Relaxed crystal structures

Ba2CoReO6 (Fm-3m), relaxed in r2SCANh:
{"group": "Fm-3m", "cell": {"a": 8.069}, "sites": [["Ba", "8c", 0.25, 0.25, 0.25], ["Co", "4a", 0, 0, 0], ["Re", "4b", 0.5, 0.5, 0.5], ["O", "24e", 0.2621, 0, 0]]}
